Relaxed structures from a DFT study of these cases:
- an O vacancy near the interface of amorphous SiO2 on amorphous InGaZnO4
- an O vacancy with added 2 H near the interface of amorphous SiO2 on amorphous InGaZnO4

They can include metastable forms and reference structures, such as a clean host or a free molecule. Learned potentials proposed many of the starting structures, and made any amorphous part.

A periodic cell (Ga20H2In20O149Si35Zn20, charge +2), relaxed in r2SCAN:
246
Lattice="11 0 0 0 11 0 0 0 26.3236" pbc="T T T"
O 6.897 4.569 0.023
Si 9.327 10.121 0.106
O 7.634 10.001 0.178
O 4.711 10.301 0.162
O 6.724 1.926 0.416
O 9.772 0.585 0.482
Zn 0.477 5.818 0.539
O 1.567 7.501 0.508
Zn 8.848 2.185 0.602
O 4.647 3.794 0.573
Ga 6.286 0.188 0.708
O 2.153 2.538 0.715
O 2.04 10.432 0.804
In 5.426 5.835 0.917
O 9.579 6.049 0.999
O 6.668 7.505 1.169
O 10.016 9.072 1.171
Ga 0.93 8.797 1.843
Zn 3.035 3.913 1.934
In 8.664 7.598 1.902
In 1.885 1.052 2.17
O 9.084 3.291 2.171
O 1.103 4.794 2.184
O 6.081 10.859 2.486
Zn 4.611 9.451 2.577
O 4.329 5.473 2.681
Ga 10.719 3.692 2.847
O 2.715 8.514 2.798
O 10.988 7.55 3.086
O 0.729 10.308 3.144
O 6.04 2.932 3.177
O 0.502 2.114 3.35
O 3.517 10.99 3.284
O 3.188 2.595 3.412
Zn 7.89 2.559 3.446
Zn 3.688 7.066 3.702
O 8.192 8.587 3.688
Ga 5.585 4.597 3.78
Zn 0.872 5.988 3.826
Zn 7.439 10.344 3.81
In 5.048 1.273 3.949
O 7.05 5.716 3.929
Ga 2.27 9.887 4.105
O 8.582 0.892 4.204
O 5.141 8.322 4.188
O 10.384 4.636 4.494
In 10.667 0.667 4.616
Zn 6.838 7.49 4.816
In 10.011 8.244 4.786
O 2.44 6.238 4.947
Ga 2.566 2.275 5.124
O 6.215 10.979 5.253
O 1.765 0.627 5.374
In 8.435 5.024 5.38
O 4.804 4.691 5.457
O 7.346 3.242 5.585
O 2.618 9.087 5.689
O 10.455 9.945 5.79
O 4.281 1.972 5.877
O 8.653 7.027 5.914
Zn 5.059 9.413 5.863
O 1.888 3.637 6.226
Zn 10.903 3.735 6.237
O 0.237 7.107 6.165
In 7.943 1.262 6.288
O 10.149 1.95 6.258
Ga 3.165 5.03 6.252
Ga 1.965 7.579 6.496
Ga 5.666 3.555 6.684
O 6.194 7.984 6.846
In 1.999 10.564 7.214
O 9.467 4.851 7.395
O 3.14 6.462 7.442
O 6.168 1.893 7.534
Ga 9.979 6.742 7.49
O 4.265 10.175 7.486
Ga 4.544 1 7.586
O 8.06 10.598 7.613
O 6.572 4.953 7.697
Zn 9.974 9.945 7.663
O 4.041 3.981 7.914
Ga 7.476 8.829 7.858
Zn 5.332 6.612 8.037
O 2.797 1.312 8.175
Zn 10.451 1.751 8.238
O 1.658 8.708 8.225
O 9.196 8.22 8.336
O 0.335 0.057 8.439
O 8.561 2.253 8.374
Ga 2.501 3.067 8.505
Ga 7.981 4.034 8.536
O 0.666 3.307 8.779
O 0.31 6.32 8.85
Ga 6.918 1.449 9.246
In 2.252 7.088 9.434
O 4.387 7.597 9.496
O 5.115 0.689 9.554
Ga 10.899 4.756 9.607
O 6.816 8.996 9.589
In 4.758 9.608 9.606
Zn 5.011 4.115 9.802
O 6.741 3.216 9.925
Zn 0.999 9.781 9.99
O 9.02 4.627 10.116
O 3.293 3.098 10.284
H 9.162 3.721 10.592
O 6.032 5.72 10.557
O 7.672 0.701 10.739
In 8.356 9.79 10.703
O 3.145 5.769 10.776
O 2.934 10.193 10.754
O 10.334 10.404 10.817
In 3.464 1.186 11.061
O 1.332 8.118 11.227
Ga 4.663 6.687 11.325
O 0.499 4.907 11.364
O 9.61 2.533 11.469
Ga 7.635 5.714 11.494
Zn 2.359 4.189 11.563
Ga 10.605 0.962 11.805
O 1.32 1.655 11.948
In 7.487 2.41 11.914
O 5.4 2.013 12.131
O 4.753 8.413 12.093
In 0.476 6.739 12.508
O 7.612 9.398 12.63
Zn 10.479 3.822 12.651
O 7.434 4.327 12.702
In 2.767 9.045 12.732
Zn 8.155 7.582 12.844
O 4.579 5.613 13.139
O 3.494 0.798 13.261
O 9.899 10.998 13.347
O 2.4 4.156 13.511
O 2.266 6.873 13.548
Si 5.027 1.298 13.558
Ga 5.745 9.074 13.563
O 10.203 5.514 13.662
O 10.202 8.283 13.736
O 5.96 10.959 13.728
Zn 7.923 0.003 13.812
O 1.275 9.988 13.781
O 8.145 1.93 14.046
In 1.868 2.026 14.009
Si 3.151 5.564 13.969
O 10.784 2.595 14.101
In 5.911 4.215 14.145
Si 10.748 9.869 14.143
O 6.807 7.733 14.364
H 9.888 7.848 14.564
O 4.083 9.114 14.563
O 5.151 2.421 14.685
Si 9.403 2.453 14.96
Si 9.781 5.371 15.244
O 9.041 3.958 15.473
O 3.504 5.571 15.536
O 6.488 5.362 15.646
O 8.8 6.645 15.564
Si 7.143 6.795 15.676
O 10.25 9.932 15.683
O 2.115 2.022 15.975
O 0.127 5.505 16.109
Si 4.028 9.643 16.122
O 9.718 1.475 16.201
O 5.339 10.567 16.305
O 2.713 10.497 16.481
O 7.855 10.72 16.463
Si 9.454 10.953 16.678
O 4.466 3.692 17.046
O 6.678 7.547 17.018
Si 2.455 0.983 17.137
Si 3.664 5.077 17.077
O 4.193 8.43 17.162
Si 6.48 0.142 17.27
O 6.309 1.744 17.406
Si 0.631 5.43 17.648
O 2.167 4.924 17.686
Si 5.301 7.504 17.898
O 3.771 1.39 18.011
Si 4.967 2.48 17.975
O 4.574 6.07 17.976
O 1.231 0.91 18.181
O 0.553 6.94 18.239
O 9.912 10.706 18.185
O 10.633 4.464 18.477
O 6.456 10.502 18.749
Si 10.907 0.675 19.048
O 10.052 2.026 19.291
O 5.341 3.052 19.442
O 5.776 8.045 19.353
O 2.575 8.031 19.591
Si 1.112 7.34 19.699
Si 10.357 3.528 19.774
Si 5.854 9.577 19.93
O 4.309 9.908 20.299
O 0.293 0.004 20.447
O 3.133 4.055 20.427
O 0.13 8.379 20.454
O 1.253 5.982 20.553
O 0.68 3.45 20.69
Si 4.705 3.841 20.688
O 9.134 4.105 20.687
Si 3.307 8.766 20.846
O 5.32 5.331 20.882
Si 1.763 4.556 21.095
Si 0.594 9.686 21.314
O 6.687 9.777 21.286
O 4.043 7.613 21.728
O 2.159 9.514 21.699
O 4.928 2.997 22.044
Si 5.033 6.385 22.076
Si 8.819 3.967 22.271
O 6.476 6.981 22.448
O 7.522 3.047 22.515
O 1.924 4.72 22.688
O 10.815 9.808 22.7
Si 6.734 10.378 22.808
O 6.063 0.845 22.904
O 8.897 8.046 22.869
Si 6.098 2.444 23.006
O 10.152 3.417 23
O 8.542 5.412 23.016
O 8.318 10.61 23.111
Si 7.858 6.88 23.232
O 4.39 5.545 23.335
Si 9.43 9.488 23.416
Si 2.935 5.051 23.889
O 6.056 9.398 23.88
O 5.783 2.922 24.528
Si 10.569 3.434 24.568
O 2.383 6.335 24.733
O 0.736 2.343 24.813
O 2.979 3.686 24.778
O 7.589 6.918 24.847
O 9.715 9.469 25
O 2.844 9.091 25.076
O 2.994 0.92 25.15
O 10.912 4.925 25.166
O 9.133 3.176 25.323
Si 2.244 2.371 25.418
In 8.724 5.272 25.642
In 6.218 8.453 25.644
Si 2.771 7.577 25.699
Si 3.132 10.472 25.913
Si 5.953 3.244 26.098
O 4.326 7.302 26.189

A periodic cell (Ga20H2In20O149Si35Zn20, charge +2), relaxed in r2SCAN:
246
Lattice="11 0 0 0 11 0 0 0 26.3236" pbc="T T T"
O 6.9 4.568 0.001
Si 9.333 10.12 0.104
O 7.639 9.998 0.192
O 4.731 10.303 0.152
O 6.742 1.925 0.416
O 9.782 0.585 0.471
O 1.583 7.496 0.508
Zn 8.865 2.189 0.589
O 4.663 3.78 0.587
Zn 0.477 5.821 0.562
Ga 6.297 0.189 0.724
O 2.168 2.539 0.739
O 2.059 10.43 0.817
In 5.432 5.829 0.911
O 9.575 6.054 1
O 6.67 7.503 1.157
O 10.032 9.075 1.166
Ga 0.951 8.794 1.846
In 8.663 7.612 1.891
Zn 3.049 3.915 1.957
In 1.897 1.046 2.188
O 9.114 3.275 2.175
O 1.112 4.79 2.2
O 6.087 10.868 2.505
Zn 4.632 9.457 2.615
O 4.354 5.465 2.688
O 2.744 8.515 2.806
Ga 10.742 3.677 2.869
O 0.012 7.546 3.077
O 6.068 2.921 3.208
O 0.746 10.304 3.162
O 3.523 0.002 3.31
O 0.528 2.103 3.385
Zn 7.912 2.523 3.427
O 3.211 2.613 3.454
Zn 3.72 7.065 3.709
O 8.205 8.604 3.679
Ga 5.607 4.591 3.795
Zn 7.443 10.352 3.839
O 7.071 5.708 3.934
Zn 0.874 5.985 3.854
In 5.052 1.283 3.991
Ga 2.285 9.878 4.118
O 8.594 0.894 4.238
O 5.17 8.322 4.213
O 10.409 4.606 4.519
In 10.679 0.668 4.66
Zn 6.873 7.491 4.827
In 10.024 8.251 4.769
O 2.468 6.224 4.939
Ga 2.572 2.277 5.154
O 6.219 10.993 5.282
O 1.771 0.637 5.426
In 8.456 5.003 5.377
O 4.836 4.681 5.476
O 7.337 3.247 5.655
O 2.681 9.094 5.697
O 10.506 9.926 5.798
O 4.273 1.958 5.935
O 8.677 7.013 5.88
Zn 5.073 9.422 5.899
O 0.265 7.088 6.114
In 7.934 1.274 6.337
O 10.132 1.946 6.303
O 1.908 3.637 6.279
Zn 10.908 3.728 6.298
Ga 3.194 5.037 6.25
Ga 1.98 7.588 6.489
Ga 5.689 3.58 6.746
O 6.24 8.02 6.86
In 2.034 10.559 7.247
O 9.464 4.855 7.397
O 3.209 6.492 7.411
Ga 10.015 6.73 7.457
O 4.285 10.201 7.54
Ga 4.551 1.022 7.644
O 6.167 1.91 7.622
O 8.109 10.591 7.599
Zn 10.001 9.929 7.669
O 6.566 4.974 7.782
O 4.053 3.999 7.928
Ga 7.519 8.843 7.9
Zn 5.346 6.651 7.999
O 1.657 8.678 8.181
O 2.808 1.316 8.299
Zn 10.427 1.732 8.279
O 9.231 8.187 8.316
O 0.358 0.052 8.451
O 8.55 2.276 8.468
Ga 2.494 3.112 8.479
Ga 7.999 4.078 8.617
O 0.654 3.297 8.766
O 0.404 6.285 8.762
Ga 6.892 1.514 9.362
In 2.33 7.067 9.404
O 4.447 7.63 9.478
Ga 10.943 4.776 9.601
O 6.848 9.035 9.629
O 5.108 0.719 9.676
In 4.785 9.633 9.672
Zn 4.998 4.228 9.854
O 6.732 3.286 10.025
Zn 0.913 9.681 9.954
O 9.08 4.707 10.132
O 3.254 3.115 10.292
O 3.385 5.686 10.622
H 9.225 3.832 10.663
O 6.191 5.822 10.693
O 2.853 10.131 10.672
O 10.244 10.38 10.742
In 3.146 1.152 10.835
O 7.663 0.757 10.864
In 8.274 9.793 10.88
O 1.39 8.061 11.138
O 0.616 4.976 11.313
Ga 4.75 6.752 11.325
O 9.647 2.644 11.514
Zn 2.507 4.284 11.613
Ga 7.788 6.045 11.559
Ga 10.458 0.954 11.707
O 1.201 1.554 11.875
In 7.571 2.527 11.981
O 4.756 8.496 12.037
O 5.542 2.485 12.466
In 0.432 6.803 12.492
Zn 10.906 3.76 12.67
In 2.742 9.076 12.683
O 7.465 4.528 12.828
O 7.592 9.39 12.81
O 3.533 0.834 12.96
O 4.501 5.703 13.147
O 9.829 0.03 13.282
Zn 8.43 7.679 13.293
O 10.311 8.352 13.434
Si 4.972 1.364 13.544
O 2.278 4.353 13.502
Ga 5.751 9.108 13.535
O 5.925 0.046 13.608
H 8.109 4.566 13.552
O 10.264 5.452 13.616
O 2.233 7.053 13.557
O 1.252 10.192 13.746
Zn 7.869 0.07 13.925
In 1.712 1.406 13.979
Si 3.062 5.708 13.979
Si 10.683 9.829 14.007
O 8.16 2.004 14.07
O 10.854 2.513 14.104
In 5.535 4.076 14.129
O 6.625 7.678 14.397
O 4.058 9.202 14.499
O 4.838 2.275 14.85
Si 9.469 2.46 14.953
Si 9.815 5.422 15.186
O 8.68 6.589 15.35
O 9.126 3.978 15.428
O 6.452 5.184 15.499
O 3.456 5.653 15.547
Si 7.028 6.651 15.603
O 10.204 9.922 15.565
O 2.05 1.854 15.885
O 0.082 5.637 16.127
Si 4.053 9.621 16.09
O 9.744 1.472 16.192
O 5.356 10.56 16.26
O 7.85 10.76 16.384
O 2.725 10.414 16.527
Si 9.467 10.932 16.606
O 4.403 3.72 17.024
O 6.689 7.292 17.038
Si 2.442 0.922 17.122
Si 3.591 5.099 17.077
O 4.276 8.371 17.066
Si 6.479 0.165 17.227
O 6.287 1.763 17.365
O 2.095 4.912 17.669
Si 0.573 5.461 17.659
Si 4.936 2.498 17.926
Si 5.31 7.437 17.889
O 3.754 1.395 17.961
O 4.481 6.062 18.027
O 9.918 10.673 18.116
O 1.239 0.875 18.192
O 0.52 6.95 18.289
O 10.577 4.469 18.459
O 6.48 10.507 18.7
Si 10.886 0.645 19.014
O 10.043 2.007 19.247
O 5.796 8.05 19.31
O 5.321 3.061 19.396
O 2.568 8.045 19.584
Si 10.335 3.51 19.747
Si 1.117 7.333 19.734
Si 5.868 9.583 19.883
O 4.32 9.918 20.239
O 3.124 4.008 20.431
O 0.23 10.974 20.426
O 0.14 8.352 20.516
O 1.29 5.97 20.57
O 0.664 3.443 20.656
Si 4.705 3.838 20.661
O 9.121 4.069 20.683
O 5.291 5.342 20.847
Si 3.316 8.793 20.821
Si 1.759 4.525 21.094
O 6.688 9.783 21.25
Si 0.595 9.691 21.323
O 4.058 7.645 21.707
O 2.176 9.565 21.667
O 4.968 3.001 22.017
Si 5.024 6.393 22.049
Si 8.832 3.959 22.274
O 6.479 6.963 22.425
O 7.548 3.031 22.546
O 1.913 4.671 22.692
O 10.837 9.814 22.722
Si 6.745 10.373 22.778
O 6.067 0.837 22.888
O 8.9 8.047 22.853
Si 6.111 2.435 23.001
O 10.176 3.429 23.001
O 8.553 5.412 23
O 8.33 10.61 23.073
Si 7.86 6.879 23.214
O 4.371 5.55 23.301
Si 9.434 9.487 23.405
Si 2.926 5.052 23.88
O 6.083 9.384 23.853
O 5.775 2.903 24.525
Si 10.586 3.448 24.571
O 2.379 6.351 24.703
O 0.749 2.358 24.832
O 2.986 3.705 24.801
O 7.589 6.919 24.829
O 9.694 9.463 24.994
O 2.854 9.098 25.081
O 3.002 0.929 25.166
O 10.922 4.939 25.173
O 9.145 3.188 25.318
Si 2.257 2.383 25.439
In 8.73 5.284 25.634
In 6.221 8.458 25.632
Si 2.777 7.576 25.688
Si 3.146 10.476 25.92
Si 5.961 3.236 26.092
O 4.334 7.288 26.168

A periodic cell (Ga20H2In20O149Si35Zn20, charge +2), relaxed in r2SCAN:
246
Lattice="11 0 0 0 11 0 0 0 26.3236" pbc="T T T"
Si 9.311 10.098 0.111
O 7.62 9.979 0.223
O 4.696 10.281 0.208
O 9.771 0.566 0.444
O 6.732 1.902 0.409
O 1.582 7.485 0.511
Zn 8.845 2.163 0.598
O 4.654 3.756 0.573
Zn 0.481 5.814 0.56
Ga 6.275 0.174 0.736
O 2.154 2.538 0.744
O 2.012 10.424 0.811
In 5.429 5.797 0.905
O 9.582 6.033 1.023
O 6.698 7.447 1.153
O 10.024 9.065 1.172
Ga 0.927 8.804 1.843
In 8.677 7.593 1.926
Zn 3.024 3.924 1.96
In 1.841 1.053 2.183
O 9.082 3.266 2.169
O 1.09 4.794 2.205
O 6.056 10.898 2.518
Zn 4.58 9.496 2.586
O 4.326 5.477 2.674
O 2.689 8.537 2.806
Ga 10.702 3.697 2.866
O 10.964 7.558 3.087
O 6.031 2.956 3.197
O 0.702 10.332 3.157
O 3.476 0.03 3.293
O 0.498 2.131 3.4
Zn 7.875 2.562 3.45
O 3.173 2.643 3.458
Zn 3.682 7.084 3.684
O 8.184 8.642 3.678
Ga 5.583 4.625 3.795
O 7.045 5.749 3.928
Zn 0.832 5.995 3.855
Zn 7.404 10.387 3.857
In 5.003 1.32 3.977
Ga 2.24 9.91 4.115
O 5.126 8.353 4.175
O 8.565 0.926 4.26
O 10.363 4.63 4.51
In 10.645 0.701 4.677
Zn 6.83 7.539 4.802
In 9.99 8.271 4.788
O 2.434 6.246 4.926
Ga 2.513 2.321 5.149
O 6.163 0.037 5.275
O 1.74 0.668 5.424
In 8.426 5.069 5.391
O 4.804 4.732 5.474
O 7.313 3.301 5.621
O 2.657 9.123 5.684
O 10.553 9.936 5.794
O 4.222 2.02 5.913
O 8.621 7.08 5.906
Zn 5.012 9.468 5.861
O 0.227 7.082 6.122
In 7.917 1.344 6.349
O 10.109 1.962 6.345
O 1.85 3.672 6.302
Zn 10.844 3.761 6.313
Ga 3.155 5.064 6.252
Ga 1.942 7.618 6.454
Ga 5.673 3.636 6.727
O 6.186 8.073 6.828
In 1.973 10.597 7.248
O 9.442 4.896 7.373
O 3.18 6.538 7.391
Ga 10.013 6.752 7.506
O 4.224 10.267 7.496
O 8.102 10.612 7.537
Ga 4.487 1.093 7.597
O 6.123 1.969 7.582
Zn 9.983 9.971 7.637
O 6.517 5.019 7.777
Ga 7.506 8.866 7.84
O 3.991 4.044 7.926
Zn 5.314 6.693 7.959
O 1.584 8.693 8.136
O 2.741 1.386 8.275
O 9.217 8.236 8.325
Zn 10.367 1.798 8.368
O 0.295 0.096 8.477
O 8.486 2.364 8.474
Ga 2.406 3.18 8.478
Ga 7.959 4.176 8.679
O 0.369 6.283 8.823
O 0.58 3.364 8.87
Ga 6.807 1.604 9.335
In 2.301 7.091 9.366
O 4.424 7.68 9.447
O 5.059 0.785 9.599
O 6.837 9.095 9.569
In 4.774 9.691 9.575
Ga 10.758 4.819 9.697
Zn 4.947 4.306 9.805
Zn 0.895 9.671 9.905
O 6.663 3.344 10.047
O 8.925 5 10.079
O 3.205 3.155 10.299
O 2.801 10.16 10.468
O 3.382 5.725 10.6
In 3.133 1.164 10.746
O 6.186 5.9 10.653
In 8.32 9.895 10.74
O 7.593 0.794 10.788
O 10.339 10.334 10.892
O 1.476 8.088 11.123
Ga 4.752 6.832 11.252
O 0.52 5.051 11.414
Ga 7.874 5.993 11.358
O 9.856 2.401 11.461
Zn 2.442 4.365 11.564
In 7.809 2.574 11.85
Ga 10.713 0.824 11.952
O 4.776 8.515 12.05
O 1.418 1.6 12.162
Zn 10.886 3.624 12.54
In 0.494 6.926 12.498
O 3.874 0.379 12.581
O 5.813 2.353 12.598
In 2.841 9.277 12.605
O 7.52 4.512 12.714
O 7.549 9.496 12.668
Zn 8.354 7.767 12.967
O 4.457 5.61 13.107
H 9.378 5.767 13.246
Si 5.002 1.175 13.416
O 9.915 10.971 13.448
O 2.277 4.261 13.515
O 10.221 8.263 13.486
H 7.931 4.543 13.59
O 2.225 6.967 13.6
Ga 5.792 9.112 13.566
O 1.28 9.954 13.735
O 10.154 5.439 13.753
Zn 7.958 0.113 13.854
O 6.019 0.035 13.958
O 8.292 2.046 14.016
In 5.494 3.975 13.958
Si 3.064 5.655 13.992
Si 10.747 9.704 14.102
In 2.037 2.141 14.189
O 10.925 2.685 14.188
O 6.778 7.648 14.285
O 4.227 2.212 14.439
O 4.124 9.152 14.531
Si 9.541 2.432 15.001
O 6.486 5.105 15.268
Si 9.745 5.34 15.421
O 3.469 5.545 15.549
Si 7.008 6.59 15.523
O 9.123 3.881 15.636
O 8.657 6.492 15.627
O 10.276 9.769 15.664
O 0.144 5.542 16.142
Si 4.03 9.563 16.116
O 9.817 1.352 16.156
O 1.889 1.953 16.163
O 7.902 10.682 16.449
O 5.393 10.351 16.453
O 2.76 10.489 16.454
Si 9.523 10.831 16.634
O 4.474 3.626 16.946
O 6.476 7.243 16.883
Si 3.619 4.988 17.073
O 4.051 8.272 17.079
Si 2.437 0.898 17.227
Si 6.54 0.075 17.285
O 6.285 1.681 17.3
O 2.133 4.772 17.675
Si 0.639 5.386 17.686
Si 5.183 7.4 17.845
Si 4.978 2.438 17.929
O 3.782 1.363 18.023
O 4.462 5.967 18.043
O 9.951 10.613 18.158
O 0.619 6.892 18.272
O 1.33 0.676 18.374
O 10.602 4.443 18.486
O 6.576 10.54 18.809
Si 10.899 0.563 19.085
O 10.1 1.963 19.226
O 5.769 8.053 19.212
O 5.376 3.07 19.364
O 2.618 8.016 19.598
Si 1.177 7.29 19.73
Si 10.363 3.457 19.759
Si 5.892 9.546 19.889
O 4.349 9.905 20.25
O 3.149 3.928 20.432
O 1.351 5.917 20.548
O 0.185 8.296 20.511
O 0.121 10.923 20.537
O 0.687 3.399 20.672
Si 4.736 3.806 20.65
O 9.136 3.996 20.685
O 5.279 5.324 20.846
Si 3.342 8.785 20.835
Si 1.794 4.473 21.096
O 6.689 9.656 21.279
Si 0.598 9.628 21.36
O 4.08 7.636 21.726
O 2.191 9.56 21.66
O 5.018 2.957 21.989
Si 5.027 6.367 22.061
Si 8.85 3.904 22.278
O 6.484 6.922 22.434
O 7.581 2.96 22.561
O 1.934 4.646 22.69
O 8.908 7.984 22.849
O 10.884 9.68 22.788
Si 6.771 10.311 22.779
O 6.092 0.777 22.86
Si 6.136 2.376 22.994
O 10.198 3.396 23.009
O 8.551 5.359 22.98
O 8.365 10.551 23.036
Si 7.868 6.82 23.215
O 4.38 5.52 23.309
Si 9.442 9.416 23.416
Si 2.932 5.032 23.888
O 6.115 9.36 23.89
O 5.768 2.845 24.51
Si 10.59 3.425 24.583
O 2.385 6.335 24.706
O 0.752 2.332 24.84
O 2.986 3.685 24.805
O 7.603 6.867 24.828
O 9.642 9.405 25.011
O 2.851 9.084 25.09
O 3.008 0.915 25.184
O 10.925 4.918 25.18
O 9.149 3.165 25.327
Si 2.258 2.367 25.447
In 8.733 5.253 25.668
Si 2.779 7.561 25.695
In 6.252 8.413 25.651
Si 3.125 10.459 25.938
Si 5.948 3.206 26.076
O 4.338 7.273 26.174
O 6.887 4.537 26.299

A periodic cell (Ga20H2In20O149Si35Zn20, charge +2), relaxed in r2SCAN:
246
Lattice="11 0 0 0 11 0 0 0 26.3236" pbc="T T T"
O 6.884 4.575 0.008
Si 9.323 10.13 0.11
O 7.629 10.012 0.198
O 4.705 10.309 0.163
O 6.721 1.933 0.417
O 9.775 0.593 0.484
O 1.572 7.498 0.522
Zn 8.841 2.19 0.598
O 4.642 3.796 0.584
Zn 0.471 5.819 0.561
Ga 6.274 0.197 0.722
O 2.138 2.545 0.734
O 2.034 10.437 0.819
In 5.424 5.841 0.926
O 9.573 6.048 1.021
O 6.688 7.496 1.155
O 10.023 9.077 1.164
Zn 3.022 3.929 1.945
In 8.675 7.612 1.919
Ga 0.921 8.802 1.858
In 1.853 1.055 2.182
O 9.094 3.261 2.189
O 1.087 4.794 2.206
O 6.048 10.886 2.501
Zn 4.58 9.483 2.603
O 4.318 5.488 2.687
O 2.688 8.534 2.822
Ga 10.714 3.686 2.883
O 10.958 7.563 3.101
O 6.031 2.951 3.19
O 0.703 10.328 3.163
O 3.48 0.015 3.314
O 0.529 2.131 3.435
O 3.184 2.625 3.431
Zn 7.875 2.561 3.461
Zn 3.67 7.081 3.71
O 8.185 8.635 3.684
Ga 5.572 4.615 3.794
Zn 7.408 10.38 3.83
O 7.036 5.732 3.928
Zn 0.824 5.993 3.857
In 5.01 1.313 3.969
Ga 2.237 9.905 4.136
O 8.566 0.909 4.245
O 5.125 8.343 4.193
O 10.366 4.622 4.519
In 10.639 0.675 4.672
Zn 6.839 7.524 4.801
In 9.985 8.261 4.813
O 2.419 6.232 4.941
Ga 2.494 2.291 5.112
O 6.179 0.03 5.265
O 1.739 0.632 5.422
In 8.418 5.04 5.386
O 4.799 4.718 5.478
O 7.306 3.261 5.613
O 2.62 9.096 5.708
O 10.509 9.934 5.834
O 4.21 2.003 5.899
O 8.615 7.05 5.899
Zn 5.039 9.467 5.864
Ga 3.134 5.013 6.24
O 0.217 7.088 6.157
In 7.905 1.298 6.342
O 10.096 1.932 6.333
O 1.838 3.634 6.259
Zn 10.84 3.733 6.323
Ga 1.94 7.583 6.489
Ga 5.666 3.594 6.719
O 6.189 8.061 6.828
In 1.946 10.563 7.251
O 9.426 4.863 7.359
O 3.16 6.471 7.407
Ga 9.994 6.713 7.52
O 4.225 10.261 7.486
Ga 4.467 1.089 7.587
O 6.114 1.925 7.587
O 8.055 10.593 7.597
Zn 9.946 9.946 7.694
O 6.513 4.979 7.755
O 3.98 3.991 7.917
Zn 5.292 6.63 7.851
Ga 7.482 8.834 7.89
O 1.633 8.668 8.213
O 2.734 1.332 8.292
Zn 10.364 1.752 8.335
O 9.19 8.191 8.337
O 0.297 0.054 8.504
O 8.485 2.32 8.467
Ga 2.406 3.128 8.497
Ga 7.959 4.144 8.677
O 0.571 3.318 8.795
O 0.373 6.228 8.818
Ga 6.839 1.528 9.33
O 4.407 7.689 9.333
In 2.284 7.002 9.404
In 4.731 9.705 9.548
O 5.049 0.771 9.644
O 6.777 9.034 9.618
Ga 10.781 4.745 9.696
Zn 4.949 4.245 9.825
O 6.664 3.298 10.01
Zn 0.897 9.617 9.958
O 8.954 4.975 10.054
O 3.207 3.126 10.29
O 6.285 5.883 10.603
O 3.509 5.721 10.659
O 2.861 10.106 10.661
O 7.608 0.735 10.824
In 3.124 1.145 10.817
O 10.227 10.244 10.801
In 8.218 9.771 10.877
Ga 4.896 6.933 11.001
O 1.433 8.004 11.168
O 0.651 4.935 11.342
Ga 7.965 6.01 11.35
O 9.746 2.481 11.448
Zn 2.556 4.324 11.623
Ga 10.505 0.824 11.731
In 7.707 2.595 11.835
O 1.239 1.45 11.899
O 4.796 8.463 12.029
O 5.717 2.474 12.55
In 0.497 6.74 12.542
Zn 10.863 3.649 12.574
In 2.78 9.026 12.666
O 7.605 4.551 12.771
O 3.606 0.857 12.924
O 7.645 9.303 12.865
Zn 8.539 7.587 13.116
H 8.394 4.654 13.325
O 9.87 10.97 13.345
O 4.717 5.615 13.428
Si 5.054 1.312 13.528
O 2.501 4.263 13.518
O 2.357 6.945 13.532
O 10.39 8.284 13.495
Ga 5.81 9.061 13.523
O 10.303 5.367 13.629
O 5.989 10.982 13.567
H 5.308 6.336 13.784
O 1.304 10.141 13.769
Zn 7.918 0.093 13.896
In 1.771 1.383 13.977
O 8.203 2.044 14.072
O 10.908 2.515 14.105
Si 3.145 5.627 14.088
Si 10.738 9.768 14.061
In 5.927 3.812 14.294
O 6.474 7.449 14.318
O 4.11 9.176 14.485
O 4.936 2.128 14.9
Si 9.531 2.45 14.965
Si 9.851 5.392 15.2
O 8.699 6.568 15.288
O 9.189 3.95 15.506
O 6.508 5.122 15.644
Si 7.068 6.605 15.6
O 10.262 9.869 15.62
O 3.402 5.707 15.664
O 2.096 1.831 15.883
O 0.115 5.654 16.139
Si 4.097 9.593 16.08
O 9.809 1.432 16.179
O 5.409 10.517 16.264
O 7.89 10.761 16.399
O 2.77 10.389 16.512
Si 9.51 10.905 16.624
O 4.39 3.7 17.041
O 6.729 7.326 16.997
Si 2.475 0.89 17.117
O 4.3 8.338 17.058
Si 6.514 0.158 17.233
Si 3.605 5.096 17.156
O 6.302 1.759 17.372
Si 0.584 5.478 17.682
O 2.108 4.929 17.759
Si 4.944 2.478 17.942
Si 5.359 7.432 17.883
O 3.779 1.36 17.972
O 4.556 6.043 18.063
O 9.936 10.665 18.145
O 1.265 0.837 18.178
O 0.509 6.97 18.3
O 10.575 4.486 18.463
O 6.506 10.519 18.714
Si 10.917 0.643 19.02
O 10.083 2.012 19.23
O 5.851 8.055 19.296
O 5.317 3.052 19.41
O 2.567 8.048 19.581
Si 10.346 3.514 19.746
Si 1.11 7.353 19.742
Si 5.892 9.583 19.885
O 4.337 9.9 20.225
O 0.267 0.001 20.445
O 3.134 4.052 20.438
O 0.143 8.381 20.522
O 1.273 5.992 20.584
O 0.674 3.461 20.657
Si 4.709 3.839 20.676
O 9.119 4.05 20.675
Si 3.327 8.787 20.817
O 5.33 5.327 20.873
Si 1.76 4.55 21.101
Si 0.615 9.71 21.337
O 6.692 9.784 21.262
O 4.067 7.63 21.692
O 2.196 9.563 21.674
O 4.945 2.988 22.026
Si 5.037 6.389 22.061
Si 8.822 3.963 22.265
O 6.479 6.982 22.444
O 7.527 3.05 22.543
O 1.91 4.69 22.698
O 10.852 9.828 22.735
Si 6.754 10.38 22.788
O 6.072 0.841 22.898
O 8.909 8.061 22.854
Si 6.1 2.44 23.009
O 10.158 3.426 23.002
O 8.558 5.426 22.969
O 8.341 10.624 23.067
Si 7.873 6.887 23.212
O 4.371 5.553 23.31
Si 9.443 9.501 23.408
Si 2.925 5.055 23.889
O 6.098 9.395 23.87
O 5.762 2.913 24.529
Si 10.567 3.451 24.572
O 2.381 6.348 24.725
O 0.731 2.36 24.825
O 2.975 3.7 24.798
O 7.608 6.919 24.828
O 9.687 9.48 24.998
O 2.835 9.099 25.088
O 2.983 0.93 25.166
O 10.906 4.942 25.173
O 9.129 3.191 25.325
Si 2.237 2.383 25.434
In 6.236 8.454 25.641
In 8.721 5.286 25.658
Si 2.77 7.58 25.705
Si 3.124 10.479 25.925
Si 5.943 3.247 26.097
O 4.33 7.306 26.186
